Relaxed structures from a DFT study of these cases:
- tricarbonyl(cycloheptatriene)molybdenum adsorbed on Cu2O(100) with 5.6 bridging OH per nm² (a model of copper's native oxide)
- the reaction O-H* + Mo(cht)(CO)3 → O-Mo(CO)3(cht·H)* (Mo(cht)(CO)3 = tricarbonyl(cycloheptatriene)molybdenum) on Cu2O(100) with 5.6 bridging OH per nm² (a model of copper's native oxide)
- the reaction Mo(cht)(CO)3 → Mo(cht)(CO)2* + CO (Mo(cht)(CO)3 = tricarbonyl(cycloheptatriene)molybdenum) on Cu2O(100) with 5.6 bridging OH per nm² (a model of copper's native oxide)
- the reaction Mo(cht)(CO)3 → C10H7MoO3* + H* (by C-H scission; Mo(cht)(CO)3 = tricarbonyl(cycloheptatriene)molybdenum) on Cu2O(100) with 5.6 bridging OH per nm² (a model of copper's native oxide)

They can include metastable forms and reference structures, such as a clean host or a free molecule. Learned potentials proposed many of the starting structures, and made any amorphous part.

A slab (Cu64H16O40), relaxed in r2SCAN+rVV10 with the first 56 atoms held:
120
Lattice="11.9648 0 0 0 11.9648 0 0 0 30" pbc="T T F"
H 2.984 0.804 6.008
H 8.967 0.816 6.012
H 5.975 3.802 6.002
H 11.955 3.81 6.005
H 2.991 6.791 6.003
H 8.97 6.787 6
H -0.001 9.783 6.015
H 5.982 9.79 6.003
O 5.976 2.989 6.521
O 11.957 2.994 6.521
O 2.989 5.976 6.522
O 8.971 5.975 6.521
O 5.98 8.975 6.521
O 11.962 8.967 6.53
O 2.984 11.954 6.526
O 8.966 11.963 6.525
Cu 1.565 0.014 7.71
Cu 4.402 0.014 7.711
Cu 7.549 0.019 7.712
Cu 10.384 0.017 7.71
Cu 1.411 3.013 7.706
Cu 4.558 3.011 7.706
Cu 7.394 3.013 7.707
Cu 10.54 3.014 7.707
Cu 1.57 6.001 7.706
Cu 4.406 5.999 7.708
Cu 7.552 5.999 7.706
Cu 10.388 6.001 7.708
Cu 1.416 8.988 7.714
Cu 4.563 8.997 7.706
Cu 7.397 8.995 7.708
Cu 10.542 8.988 7.713
O 5.975 0.001 8.656
O 2.984 2.988 8.651
O 8.967 2.99 8.653
O 5.98 5.982 8.652
O 11.962 5.983 8.652
O 2.992 8.972 8.655
O 8.968 8.971 8.656
O 11.957 11.963 8.655
Cu 2.983 1.487 9.714
Cu 5.978 1.505 9.71
Cu 8.969 1.488 9.714
Cu 11.958 1.503 9.708
Cu 2.985 4.491 9.708
Cu 5.98 4.481 9.716
Cu 8.97 4.493 9.71
Cu 11.96 4.482 9.714
Cu 2.989 7.469 9.715
Cu 5.978 7.486 9.708
Cu 8.969 7.469 9.718
Cu 11.961 7.485 9.71
Cu 2.986 10.476 9.71
Cu 5.977 10.464 9.718
Cu 8.969 10.476 9.71
Cu 11.958 10.46 9.715
O 0.003 2.989 10.788
O 5.976 2.99 10.789
O 2.995 5.977 10.788
O 8.956 5.978 10.794
O 5.976 8.971 10.79
O 11.948 8.969 10.794
O 2.984 11.962 10.79
O 8.985 11.962 10.79
Cu 1.498 2.979 11.86
Cu 4.492 2.988 11.872
Cu 7.47 2.985 11.859
Cu 10.479 2.982 11.865
Cu 1.498 5.977 11.855
Cu 4.48 5.98 11.872
Cu 7.468 5.977 11.874
Cu 10.454 5.964 11.858
Cu 1.475 8.979 11.867
Cu 4.483 8.979 11.863
Cu 7.46 8.966 11.875
Cu 10.454 8.966 11.866
Cu 1.503 11.955 11.877
Cu 4.481 11.961 11.859
Cu 7.493 11.961 11.861
Cu 10.476 11.958 11.865
O 2.993 2.982 12.931
O 8.974 2.979 12.917
O 5.972 5.981 12.942
O 11.959 5.959 12.915
O 2.979 8.998 12.919
O 8.96 8.966 12.941
O 0.004 11.95 12.941
O 5.989 11.961 12.913
Cu 3.014 1.416 13.885
Cu 8.989 1.408 13.866
Cu 0.014 1.567 13.873
Cu 6 1.56 13.871
Cu 0.038 4.393 13.877
Cu 5.99 4.405 13.882
Cu 2.972 4.557 13.873
Cu 8.963 4.553 13.861
Cu 2.986 7.422 13.857
Cu 8.985 7.389 13.883
Cu 11.94 7.53 13.866
Cu 5.963 7.556 13.882
Cu 5.983 10.399 13.872
Cu 11.948 10.371 13.878
Cu 9.002 10.54 13.888
Cu 2.995 10.56 13.883
O 3.031 5.995 15.026
O 2.96 0.006 15.074
O 8.99 0 15.068
O 0.005 2.98 15.07
O 5.956 2.976 15.052
O 8.957 5.963 15.059
O 11.958 8.943 15.057
O 5.919 8.984 15.053
H 9.816 0.029 15.567
H 0.827 2.951 15.576
H 6.749 2.98 15.602
H 9.777 5.933 15.568
H 2.256 6.023 15.599
H 11.135 8.945 15.561
H 6.702 8.975 15.615
H 3.756 11.958 15.619

A slab (C10Cu64H24MoO43), relaxed in r2SCAN+rVV10 with the first 56 atoms held:
142
Lattice="11.9648 0 0 0 11.9648 0 0 0 30" pbc="T T F"
H 2.984 0.804 6.008
H 8.967 0.816 6.012
H 5.975 3.802 6.002
H 11.955 3.81 6.005
H 2.991 6.791 6.003
H 8.97 6.787 6
H -0.001 9.783 6.015
H 5.982 9.79 6.003
O 5.976 2.989 6.521
O 11.957 2.994 6.521
O 2.989 5.976 6.522
O 8.971 5.975 6.521
O 5.98 8.975 6.521
O 11.962 8.967 6.53
O 2.984 11.954 6.526
O 8.966 11.963 6.525
Cu 1.565 0.014 7.71
Cu 4.402 0.014 7.711
Cu 7.549 0.019 7.712
Cu 10.384 0.017 7.71
Cu 1.411 3.013 7.706
Cu 4.558 3.011 7.706
Cu 7.394 3.013 7.707
Cu 10.54 3.014 7.707
Cu 1.57 6.001 7.706
Cu 4.406 5.999 7.708
Cu 7.552 5.999 7.706
Cu 10.388 6.001 7.708
Cu 1.416 8.988 7.714
Cu 4.563 8.997 7.706
Cu 7.397 8.995 7.708
Cu 10.542 8.988 7.713
O 5.975 0.001 8.656
O 2.984 2.988 8.651
O 8.967 2.99 8.653
O 5.98 5.982 8.652
O 11.962 5.983 8.652
O 2.992 8.972 8.655
O 8.968 8.971 8.656
O 11.957 11.963 8.655
Cu 2.983 1.487 9.714
Cu 5.978 1.505 9.71
Cu 8.969 1.488 9.714
Cu 11.958 1.503 9.708
Cu 2.985 4.491 9.708
Cu 5.98 4.481 9.716
Cu 8.97 4.493 9.71
Cu 11.96 4.482 9.714
Cu 2.989 7.469 9.715
Cu 5.978 7.486 9.708
Cu 8.969 7.469 9.718
Cu 11.961 7.485 9.71
Cu 2.986 10.476 9.71
Cu 5.977 10.464 9.718
Cu 8.969 10.476 9.71
Cu 11.958 10.46 9.715
O 5.967 2.992 10.783
O 11.961 2.99 10.79
O 3.035 5.977 10.786
O 8.996 5.974 10.79
O 5.967 8.972 10.791
O 11.935 8.97 10.793
O 3.016 11.963 10.793
O 8.924 11.961 10.794
Cu 10.514 5.956 11.834
Cu 1.508 11.963 11.844
Cu 10.434 11.953 11.846
Cu 7.448 2.947 11.862
Cu 10.462 2.933 11.856
Cu 1.5 3.002 11.85
Cu 4.483 3.011 11.861
Cu 1.549 5.982 11.861
Cu 4.519 6.023 11.873
Cu 7.519 6.022 11.881
Cu 1.469 8.976 11.86
Cu 4.479 8.987 11.871
Cu 7.454 8.963 11.867
Cu 10.431 8.973 11.856
Cu 4.489 11.941 11.9
Cu 7.456 11.933 11.908
O 11.955 0.002 12.882
O 8.951 2.877 12.908
O 2.993 3.041 12.928
O 0.047 5.957 12.914
O 6.019 6.084 12.936
O 8.94 8.947 12.938
O 2.969 8.994 12.92
O 5.97 11.937 12.996
Cu 0.033 1.566 13.845
Cu 5.887 1.625 13.808
Cu 9.133 4.452 13.816
Cu 9.164 7.33 13.79
Cu 11.939 7.548 13.839
Cu 11.893 10.392 13.828
Cu 2.924 10.584 13.846
Cu 9.009 1.334 13.901
Cu 2.947 1.461 13.863
Cu 0.094 4.38 13.862
Cu 5.945 4.513 13.862
Cu 3.006 4.605 13.895
Cu 3.044 7.403 13.851
Cu 5.856 7.63 13.926
Cu 9.003 10.513 13.901
Cu 5.934 10.398 14.006
O 2.776 0.04 15.03
O 5.793 3.064 14.975
O 9.331 5.885 14.953
O 11.791 8.972 15.008
O 0.071 2.967 15.059
O 3.044 6.017 15.096
O 5.998 8.982 15.12
O 9.049 11.909 15.121
H 10.234 5.867 15.298
H 0.91 2.917 15.535
H 9.915 11.914 15.55
H 6.521 3 15.604
H 2.204 6.053 15.571
H 0.594 9.002 15.594
H 3.513 0.008 15.653
H 7.948 8.279 15.739
H 7.31 6.089 16.247
O 6.156 0.555 16.518
O 2.307 8.932 16.533
C 3.435 9.201 16.53
C 5.812 11.421 16.549
H 5.039 6.405 16.739
C 8.072 7.996 16.794
H 9.132 7.728 16.894
Mo 5.322 9.529 17.039
C 7.195 6.784 17.08
C 5.726 7.015 17.323
H 8.511 10.021 17.401
C 7.824 9.204 17.609
H 7.582 6.27 17.968
C 4.259 10.608 18.306
C 5.207 7.622 18.443
H 4.188 7.398 18.747
C 7.025 9.398 18.717
O 3.588 11.275 18.968
C 5.837 8.707 19.124
H 7.202 10.313 19.276
H 5.365 9.065 20.03

A slab (C9Cu64H24MoO42), relaxed in r2SCAN+rVV10 with the first 56 atoms held:
140
Lattice="11.9648 0 0 0 11.9648 0 0 0 30" pbc="T T F"
H 2.984 0.804 6.008
H 8.967 0.816 6.012
H 5.975 3.802 6.002
H 11.955 3.81 6.005
H 2.991 6.791 6.003
H 8.97 6.787 6
H -0.001 9.783 6.015
H 5.982 9.79 6.003
O 5.976 2.989 6.521
O 11.957 2.994 6.521
O 2.989 5.976 6.522
O 8.971 5.975 6.521
O 5.98 8.975 6.521
O 11.962 8.967 6.53
O 2.984 11.954 6.526
O 8.966 11.963 6.525
Cu 1.565 0.014 7.71
Cu 4.402 0.014 7.711
Cu 7.549 0.019 7.712
Cu 10.384 0.017 7.71
Cu 1.411 3.013 7.706
Cu 4.558 3.011 7.706
Cu 7.394 3.013 7.707
Cu 10.54 3.014 7.707
Cu 1.57 6.001 7.706
Cu 4.406 5.999 7.708
Cu 7.552 5.999 7.706
Cu 10.388 6.001 7.708
Cu 1.416 8.988 7.714
Cu 4.563 8.997 7.706
Cu 7.397 8.995 7.708
Cu 10.542 8.988 7.713
O 5.975 0.001 8.656
O 2.984 2.988 8.651
O 8.967 2.99 8.653
O 5.98 5.982 8.652
O 11.962 5.983 8.652
O 2.992 8.972 8.655
O 8.968 8.971 8.656
O 11.957 11.963 8.655
Cu 2.983 1.487 9.714
Cu 5.978 1.505 9.71
Cu 8.969 1.488 9.714
Cu 11.958 1.503 9.708
Cu 2.985 4.491 9.708
Cu 5.98 4.481 9.716
Cu 8.97 4.493 9.71
Cu 11.96 4.482 9.714
Cu 2.989 7.469 9.715
Cu 5.978 7.486 9.708
Cu 8.969 7.469 9.718
Cu 11.961 7.485 9.71
Cu 2.986 10.476 9.71
Cu 5.977 10.464 9.718
Cu 8.969 10.476 9.71
Cu 11.958 10.46 9.715
O 0.014 2.989 10.786
O 5.973 2.99 10.791
O 3.012 5.977 10.789
O 8.983 5.98 10.788
O 6.005 8.97 10.794
O 11.937 8.969 10.791
O 2.95 11.961 10.795
O 8.97 11.962 10.788
Cu 4.457 0 11.85
Cu 4.518 5.964 11.847
Cu 1.473 8.965 11.846
Cu 4.49 8.975 11.84
Cu 1.467 0.007 11.885
Cu 7.473 0 11.854
Cu 10.444 0.014 11.885
Cu 1.494 2.967 11.874
Cu 4.488 2.964 11.874
Cu 7.473 3.003 11.855
Cu 10.491 2.993 11.86
Cu 1.525 5.943 11.864
Cu 7.506 5.983 11.875
Cu 10.476 5.952 11.856
Cu 7.491 8.981 11.887
Cu 10.479 8.98 11.911
O 5.966 0.014 12.901
O 2.99 2.943 12.942
O 8.985 3.026 12.904
O 0.016 5.911 12.911
O 6.008 5.962 12.93
O 2.978 8.965 12.897
O 11.935 0.019 12.959
O 8.983 9.002 12.971
Cu 3.113 7.383 13.823
Cu 0.052 7.507 13.809
Cu 5.932 7.551 13.848
Cu 0.038 10.379 13.845
Cu 5.904 10.404 13.843
Cu 3 1.376 13.898
Cu 8.934 1.476 13.876
Cu 0 1.579 13.928
Cu 5.996 1.573 13.87
Cu 0.041 4.372 13.91
Cu 6.018 4.389 13.88
Cu 3.091 4.525 13.86
Cu 9.035 4.567 13.894
Cu 9.037 7.417 13.898
Cu 3.016 10.529 13.863
Cu 8.956 10.588 13.904
O 8.79 0.066 15.037
O 3.177 5.965 15.017
O 0.283 8.923 15.02
O 5.789 8.978 14.999
O 0.004 2.988 15.127
O 5.974 2.979 15.072
O 8.999 5.983 15.067
O 2.967 11.92 15.08
H 1.227 8.93 15.253
H 4.033 5.963 15.465
H 0.814 2.956 15.65
H 6.784 2.962 15.597
H 9.795 6.039 15.614
H 6.566 8.991 15.583
H 3.772 11.914 15.612
H 9.474 0.093 15.722
H 1.722 6.809 16.419
O 8.186 9.047 16.473
C 9.345 8.888 16.588
H 11.75 5.524 16.743
Mo 11.196 8.663 17.006
C 11.032 10.605 17.097
O 10.835 11.748 17.207
C 1.109 7.126 17.261
C 11.845 6.4 17.38
H 2.469 8.684 17.619
C 1.545 8.226 17.959
H 9.87 6.06 18.066
C 10.73 6.71 18.192
C 10.525 7.834 19.028
C 11.444 8.887 19.209
C 0.984 8.694 19.279
H 9.512 7.966 19.393
H 1.443 9.649 19.533
H 11.059 9.744 19.75
H 1.247 7.989 20.079

A slab (C10Cu64H24MoO43), relaxed in r2SCAN+rVV10 with the first 56 atoms held:
142
Lattice="11.9648 0 0 0 11.9648 0 0 0 30" pbc="T T F"
H 2.984 0.804 6.008
H 8.967 0.816 6.012
H 5.975 3.802 6.002
H 11.955 3.81 6.005
H 2.991 6.791 6.003
H 8.97 6.787 6
H -0.001 9.783 6.015
H 5.982 9.79 6.003
O 5.976 2.989 6.521
O 11.957 2.994 6.521
O 2.989 5.976 6.522
O 8.971 5.975 6.521
O 5.98 8.975 6.521
O 11.962 8.967 6.53
O 2.984 11.954 6.526
O 8.966 11.963 6.525
Cu 1.565 0.014 7.71
Cu 4.402 0.014 7.711
Cu 7.549 0.019 7.712
Cu 10.384 0.017 7.71
Cu 1.411 3.013 7.706
Cu 4.558 3.011 7.706
Cu 7.394 3.013 7.707
Cu 10.54 3.014 7.707
Cu 1.57 6.001 7.706
Cu 4.406 5.999 7.708
Cu 7.552 5.999 7.706
Cu 10.388 6.001 7.708
Cu 1.416 8.988 7.714
Cu 4.563 8.997 7.706
Cu 7.397 8.995 7.708
Cu 10.542 8.988 7.713
O 5.975 0.001 8.656
O 2.984 2.988 8.651
O 8.967 2.99 8.653
O 5.98 5.982 8.652
O 11.962 5.983 8.652
O 2.992 8.972 8.655
O 8.968 8.971 8.656
O 11.957 11.963 8.655
Cu 2.983 1.487 9.714
Cu 5.978 1.505 9.71
Cu 8.969 1.488 9.714
Cu 11.958 1.503 9.708
Cu 2.985 4.491 9.708
Cu 5.98 4.481 9.716
Cu 8.97 4.493 9.71
Cu 11.96 4.482 9.714
Cu 2.989 7.469 9.715
Cu 5.978 7.486 9.708
Cu 8.969 7.469 9.718
Cu 11.961 7.485 9.71
Cu 2.986 10.476 9.71
Cu 5.977 10.464 9.718
Cu 8.969 10.476 9.71
Cu 11.958 10.46 9.715
O 0.084 2.989 10.781
O 5.98 2.989 10.806
O 2.998 5.979 10.792
O 8.87 5.979 10.79
O 6.007 8.969 10.783
O 11.931 8.972 10.793
O 2.992 11.962 10.785
O 8.971 11.96 10.791
Cu 10.48 0.002 11.848
Cu 7.52 2.978 11.806
Cu 10.532 3.016 11.808
Cu 1.464 6.011 11.813
Cu 10.387 6.004 11.828
Cu 1.481 8.987 11.837
Cu 4.513 8.96 11.842
Cu 1.505 0.001 11.863
Cu 7.471 0.003 11.861
Cu 4.474 0.054 11.868
Cu 1.565 3.013 11.877
Cu 4.496 3.002 11.886
Cu 4.462 5.929 11.909
Cu 7.424 5.884 11.935
Cu 7.478 8.988 11.882
Cu 10.442 8.978 11.879
O 9.028 3.025 12.85
O 0.012 0.009 12.927
O 5.968 0.068 12.932
O 11.909 6.04 12.853
O 3.004 8.982 12.875
O 3.035 3.06 12.991
O 5.932 5.825 13.012
O 8.956 8.993 12.969
Cu 2.924 1.417 13.825
Cu 9.195 1.428 13.772
Cu 11.935 4.469 13.816
Cu 9.071 4.586 13.826
Cu 2.717 4.695 13.835
Cu 5.999 7.472 13.844
Cu 11.88 7.595 13.84
Cu 5.987 10.422 13.82
Cu 2.959 10.545 13.834
Cu 6.528 1.524 13.898
Cu 0.036 1.6 13.853
Cu 8.954 7.399 13.887
Cu 2.716 7.467 13.861
Cu 11.936 10.399 13.874
Cu 9.047 10.581 13.892
Cu 5.287 4.947 14.514
O 5.937 8.956 14.942
O 9.125 0.066 15.042
O 11.946 3.047 15.007
O 2.339 6.098 15.036
O 2.895 11.961 15.011
O 8.941 5.964 15.058
O 11.825 8.988 15.064
O 7.127 2.733 15.248
H 0.782 3.095 15.544
H 6.39 3.353 15.513
H 6.688 8.978 15.547
H 3.705 11.945 15.543
H 9.945 0.027 15.551
H 9.737 5.99 15.603
H 0.653 8.96 15.615
H 3.4 2.832 15.666
H 3.016 6.072 15.726
H 7.378 2.265 16.059
C 4.734 4.419 16.242
C 3.579 3.562 16.46
O 5.457 0.202 16.636
H 6.335 5.562 17.047
C 5.307 1.219 17.189
C 5.391 5.092 17.307
H 1.998 2.685 17.557
C 2.734 3.484 17.555
H 2.261 5.522 18.108
Mo 5.015 2.886 18.154
C 2.583 4.582 18.577
C 5.057 5.183 18.704
C 6.833 2.655 18.889
O 7.909 2.485 19.274
H 1.812 4.302 19.293
C 3.891 4.766 19.307
H 5.862 5.521 19.349
C 4.294 1.778 19.613
H 3.866 4.777 20.39
O 3.84 1.161 20.474

A slab (C10Cu64H24MoO43), relaxed in r2SCAN+rVV10 with the first 56 atoms held:
142
Lattice="11.9648 0 0 0 11.9648 0 0 0 30" pbc="T T F"
H 2.984 0.804 6.008
H 8.967 0.816 6.012
H 5.975 3.802 6.002
H 11.955 3.81 6.005
H 2.991 6.791 6.003
H 8.97 6.787 6
H -0.001 9.783 6.015
H 5.982 9.79 6.003
O 5.976 2.989 6.521
O 11.957 2.994 6.521
O 2.989 5.976 6.522
O 8.971 5.975 6.521
O 5.98 8.975 6.521
O 11.962 8.967 6.53
O 2.984 11.954 6.526
O 8.966 11.963 6.525
Cu 1.565 0.014 7.71
Cu 4.402 0.014 7.711
Cu 7.549 0.019 7.712
Cu 10.384 0.017 7.71
Cu 1.411 3.013 7.706
Cu 4.558 3.011 7.706
Cu 7.394 3.013 7.707
Cu 10.54 3.014 7.707
Cu 1.57 6.001 7.706
Cu 4.406 5.999 7.708
Cu 7.552 5.999 7.706
Cu 10.388 6.001 7.708
Cu 1.416 8.988 7.714
Cu 4.563 8.997 7.706
Cu 7.397 8.995 7.708
Cu 10.542 8.988 7.713
O 5.975 0.001 8.656
O 2.984 2.988 8.651
O 8.967 2.99 8.653
O 5.98 5.982 8.652
O 11.962 5.983 8.652
O 2.992 8.972 8.655
O 8.968 8.971 8.656
O 11.957 11.963 8.655
Cu 2.983 1.487 9.714
Cu 5.978 1.505 9.71
Cu 8.969 1.488 9.714
Cu 11.958 1.503 9.708
Cu 2.985 4.491 9.708
Cu 5.98 4.481 9.716
Cu 8.97 4.493 9.71
Cu 11.96 4.482 9.714
Cu 2.989 7.469 9.715
Cu 5.978 7.486 9.708
Cu 8.969 7.469 9.718
Cu 11.961 7.485 9.71
Cu 2.986 10.476 9.71
Cu 5.977 10.464 9.718
Cu 8.969 10.476 9.71
Cu 11.958 10.46 9.715
O 0.013 2.99 10.78
O 6.015 2.989 10.792
O 2.989 5.978 10.791
O 8.994 5.976 10.799
O 0.008 8.97 10.794
O 5.88 8.969 10.792
O 3.001 11.963 10.783
O 8.983 11.963 10.788
Cu 10.486 0.003 11.848
Cu 1.507 2.997 11.843
Cu 7.531 2.984 11.842
Cu 7.4 8.95 11.824
Cu 10.436 8.958 11.811
Cu 4.526 3.006 11.868
Cu 10.507 2.998 11.873
Cu 1.53 6.01 11.908
Cu 4.479 5.975 11.865
Cu 7.485 5.978 11.859
Cu 10.495 5.984 11.878
Cu 1.454 8.967 11.936
Cu 4.415 8.964 11.917
Cu 1.528 11.948 11.869
Cu 4.49 11.935 11.854
Cu 7.487 11.928 11.854
O 3.006 3.035 12.901
O 9.018 2.991 12.936
O 5.978 5.964 12.927
O 8.917 8.946 12.855
O 5.986 11.896 12.915
O 0.027 11.957 12.911
O 0.03 6.028 12.958
O 2.935 8.966 13.026
Cu 9.005 1.393 13.848
Cu 6.135 1.516 13.824
Cu 6.179 4.369 13.82
Cu 8.922 7.388 13.843
Cu 11.699 10.405 13.838
Cu 8.928 10.521 13.815
Cu 3.139 1.487 13.867
Cu 0.051 1.558 13.859
Cu 0.084 4.43 13.865
Cu 3.011 4.6 13.863
Cu 8.982 4.575 13.872
Cu 3.16 7.394 13.946
Cu 6.055 7.541 13.878
Cu 11.712 7.606 13.864
Cu 6.027 10.334 13.886
Cu 3.12 10.578 13.898
O 3.198 0.074 15.034
O 6.322 2.936 14.993
O 0.049 2.987 15.021
O 11.335 9.019 14.998
O 8.899 11.932 15.021
O 3.351 5.953 15.126
O 8.871 5.988 15.053
O 6.102 8.935 15.104
H 4.291 5.789 15.332
H 7.219 2.911 15.354
H 4.029 0.06 15.525
H 6.977 8.953 15.517
H 0.845 2.972 15.567
H 9.665 6.012 15.608
H 9.69 11.891 15.574
H 0.009 9.065 15.72
O 1.925 9.527 16.376
O 11.461 5.945 16.483
H 6.387 5.507 16.585
C 2.143 8.401 16.597
H 5.069 3.511 16.697
C 0.631 6.15 16.677
C 5.446 5.528 17.134
H 5.33 7.703 17.092
C 4.707 4.393 17.217
Mo 2.44 6.586 17.206
H 2.729 3.535 17.461
C 4.999 6.822 17.636
C 3.394 4.312 17.83
C 4.347 6.992 18.827
C 1.564 7.225 18.809
C 3.041 4.966 18.989
H 4.168 7.996 19.194
H 2.114 4.699 19.483
C 4.044 5.819 19.724
O 1.01 7.624 19.745
H 4.958 5.244 19.929
H 3.629 6.162 20.67
